Relaxed surfaces of K2Pd2Sb (R-3m)

Miller indices refer to the conventional cell with roughly a = 4.6 Å, c = 30.2 Å. A slab's termination, or an adsorbate's site, needn't be the most stable one. Unless it was free, the lattice is the bulk crystal's, which may come from another functional.

A (0001) slab (2 K, 2 Pd and 1 Sb atoms), relaxed in RPBE:
5
Lattice="4.5785 0 0 -2.2893 3.9651 0 0 0 21.2312" pbc="T T F"
K 0 0 7.825
Pd 0 2.643 10.082
Sb 2.289 1.322 10.616
Pd 0 0 11.149
K 0 2.643 13.407

A (0001) slab with H added as an adsorbate (1 H, 6 K, 6 Pd and 3 Sb atoms), relaxed in RPBE with the first 9 atoms held:
16
Lattice="0 7.9302 0 -6.8678 3.9651 0 0 0 21.2312" pbc="T T F"
K 0 0 6.575
K -2.289 3.965 6.575
K -4.579 7.93 6.575
Pd -4.579 2.643 8.832
Pd 0 2.643 8.832
Pd -2.289 6.609 8.832
Sb -2.289 1.322 9.366
Sb -4.579 5.287 9.366
Sb 0 5.287 9.366
Pd 0 0 9.713
Pd -2.289 3.965 9.923
Pd -4.578 7.93 9.923
K 0 2.369 12.227
K -4.812 2.778 12.229
K -2.056 6.743 12.229
H 0 7.928 13.546

A (0001) slab with H added as an adsorbate (1 H, 6 K, 6 Pd and 3 Sb atoms), relaxed in RPBE with the first 9 atoms held:
16
Lattice="0 7.9302 0 -6.8678 3.9651 0 0 0 21.2312" pbc="T T F"
K 0 0 6.575
K -2.289 3.965 6.575
K -4.579 7.93 6.575
Pd -4.579 2.643 8.832
Pd 0 2.643 8.832
Pd -2.289 6.609 8.832
Sb -2.289 1.322 9.366
Sb -4.579 5.287 9.366
Sb 0 5.287 9.366
Pd -2.279 3.959 9.846
Pd -4.579 7.942 9.847
Pd -0.01 7.925 9.847
K -4.578 2.93 12.219
K -6.621 6.466 12.219
K -2.537 6.465 12.219
H -4.578 5.287 13.564

A (0001) slab with H added as an adsorbate (1 H, 6 K, 6 Pd and 3 Sb atoms), relaxed in RPBE with the first 9 atoms held:
16
Lattice="0 7.9302 0 -6.8678 3.9651 0 0 0 21.2312" pbc="T T F"
K 0 0 6.575
K -2.289 3.965 6.575
K -4.579 7.93 6.575
Pd -4.579 2.643 8.832
Pd 0 2.643 8.832
Pd -2.289 6.609 8.832
Sb -2.289 1.322 9.366
Sb -4.579 5.287 9.366
Sb 0 5.287 9.366
Pd -2.29 3.965 9.851
Pd -4.578 7.931 9.851
Pd 0 0 10.189
H -6.866 3.964 11.904
K -4.539 2.621 12.166
K -0.001 2.688 12.167
K -2.328 6.587 12.167

A (0001) slab with CO added as an adsorbate (1 C, 6 K, 1 O, 6 Pd and 3 Sb atoms), relaxed in RPBE with the first 9 atoms held:
17
Lattice="0 7.9302 0 -6.8678 3.9651 0 0 0 21.2312" pbc="T T F"
K 0 0 6.575
K -2.289 3.965 6.575
K -4.579 7.93 6.575
Pd -4.579 2.643 8.832
Pd 0 2.643 8.832
Pd -2.289 6.609 8.832
Sb -2.289 1.322 9.366
Sb -4.579 5.287 9.366
Sb 0 5.287 9.366
Pd -2.287 3.968 9.874
Pd -4.575 7.931 9.874
Pd -6.824 3.987 10.501
K -4.216 2.477 12.178
K -2.527 6.47 12.164
K -6.83 7 12.178
C -6.738 4.036 12.406
O -6.152 4.369 13.41

A (0001) slab with CO added as an adsorbate (1 C, 6 K, 1 O, 6 Pd and 3 Sb atoms), relaxed in RPBE with the first 9 atoms held:
17
Lattice="0 7.9302 0 -6.8678 3.9651 0 0 0 21.2312" pbc="T T F"
K 0 0 6.575
K -2.289 3.965 6.575
K -4.579 7.93 6.575
Pd -4.579 2.643 8.832
Pd 0 2.643 8.832
Pd -2.289 6.609 8.832
Sb -2.289 1.322 9.366
Sb -4.579 5.287 9.366
Sb 0 5.287 9.366
Pd -2.29 3.969 9.874
Pd -4.578 7.934 9.874
Pd 0 0.064 10.538
K -4.283 2.494 12.162
K 0 3.08 12.179
K -2.584 6.459 12.162
C 0 0.094 12.433
O 0 0.581 13.535

A (0001) slab with CO added as an adsorbate (1 C, 6 K, 1 O, 6 Pd and 3 Sb atoms), relaxed in RPBE with the first 9 atoms held:
17
Lattice="0 7.9302 0 -6.8678 3.9651 0 0 0 21.2312" pbc="T T F"
K 0 0 6.575
K -2.289 3.965 6.575
K -4.579 7.93 6.575
Pd -4.579 2.643 8.832
Pd 0 2.643 8.832
Pd -2.289 6.609 8.832
Sb -2.289 1.322 9.366
Sb -4.579 5.287 9.366
Sb 0 5.287 9.366
Pd -6.863 3.962 9.872
Pd -2.289 3.97 9.892
Pd -4.583 7.928 9.872
K -0.036 2.608 12.125
K -2.289 6.676 12.132
K -4.543 10.538 12.125
C -2.289 8.961 14.552
O -2.289 9.141 15.699

A (0001) slab (6 K, 6 Pd and 3 Sb atoms), relaxed in RPBE with the first 9 atoms held:
15
Lattice="0 7.9302 0 -6.8678 3.9651 0 0 0 21.2312" pbc="T T F"
K 0 0 6.575
K -2.289 3.965 6.575
K -4.579 7.93 6.575
Pd -4.579 2.643 8.832
Pd 0 2.643 8.832
Pd -2.289 6.609 8.832
Sb -2.289 1.322 9.366
Sb -4.579 5.287 9.366
Sb 0 5.287 9.366
Pd -6.866 3.964 9.872
Pd -2.289 3.965 9.9
Pd -4.577 7.929 9.872
K -6.857 6.602 12.128
K -2.295 6.634 12.129
K -4.603 10.566 12.129

A (0001) slab with O added as an adsorbate (6 K, 1 O, 6 Pd and 3 Sb atoms), relaxed in RPBE with the first 9 atoms held:
16
Lattice="0 7.9302 0 -6.8678 3.9651 0 0 0 21.2312" pbc="T T F"
K 0 0 6.575
K -2.289 3.965 6.575
K -4.579 7.93 6.575
Pd -4.579 2.643 8.832
Pd 0 2.643 8.832
Pd -2.289 6.609 8.832
Sb -2.289 1.322 9.366
Sb -4.579 5.287 9.366
Sb 0 5.287 9.366
Pd 0 0 9.848
Pd -2.289 3.965 9.848
Pd -4.579 7.93 10.173
K -6.756 6.673 12.272
K -2.401 6.673 12.272
O -4.579 7.93 12.314
K -4.579 10.444 12.272

A (0001) slab with O added as an adsorbate (6 K, 1 O, 6 Pd and 3 Sb atoms), relaxed in RPBE with the first 9 atoms held:
16
Lattice="0 7.9302 0 -6.8678 3.9651 0 0 0 21.2312" pbc="T T F"
K 0 0 6.575
K -2.289 3.965 6.575
K -4.579 7.93 6.575
Pd -4.579 2.643 8.832
Pd 0 2.643 8.832
Pd -2.289 6.609 8.832
Sb -2.289 1.322 9.366
Sb -4.579 5.287 9.366
Sb 0 5.287 9.366
Pd -2.255 3.945 9.756
Pd -0.034 7.91 9.756
Pd -4.579 7.97 9.756
O -4.578 5.287 11.449
K -4.579 2.799 12.114
K -6.733 6.531 12.114
K -2.424 6.531 12.114

A (0001) slab with S added as an adsorbate (6 K, 6 Pd, 1 S and 3 Sb atoms), relaxed in RPBE with the first 9 atoms held:
16
Lattice="0 7.9302 0 -6.8678 3.9651 0 0 0 21.2312" pbc="T T F"
K 0 0 6.575
K -2.289 3.965 6.575
K -4.579 7.93 6.575
Pd -4.579 2.643 8.832
Pd 0 2.643 8.832
Pd -2.289 6.609 8.832
Sb -2.289 1.322 9.366
Sb -4.579 5.287 9.366
Sb 0 5.287 9.366
Pd -2.289 3.965 9.805
Pd -4.579 7.93 9.805
Pd 0 0 10.295
K -4.342 2.507 12.255
K 0 2.916 12.255
K -2.525 6.472 12.255
S 0 0 12.793

A (0001) slab with S added as an adsorbate (6 K, 6 Pd, 1 S and 3 Sb atoms), relaxed in RPBE with the first 9 atoms held:
16
Lattice="0 7.9302 0 -6.8678 3.9651 0 0 0 21.2312" pbc="T T F"
K 0 0 6.575
K -2.289 3.965 6.575
K -4.579 7.93 6.575
Pd -4.579 2.643 8.832
Pd 0 2.643 8.832
Pd -2.289 6.609 8.832
Sb -2.289 1.322 9.366
Sb -4.579 5.287 9.366
Sb 0 5.287 9.366
Pd -6.866 3.964 9.796
Pd -2.289 3.967 9.796
Pd -4.58 7.929 9.796
K -4.632 2.674 12.353
K -2.289 6.547 12.353
K -6.815 6.639 12.353
S -2.289 1.322 13.413
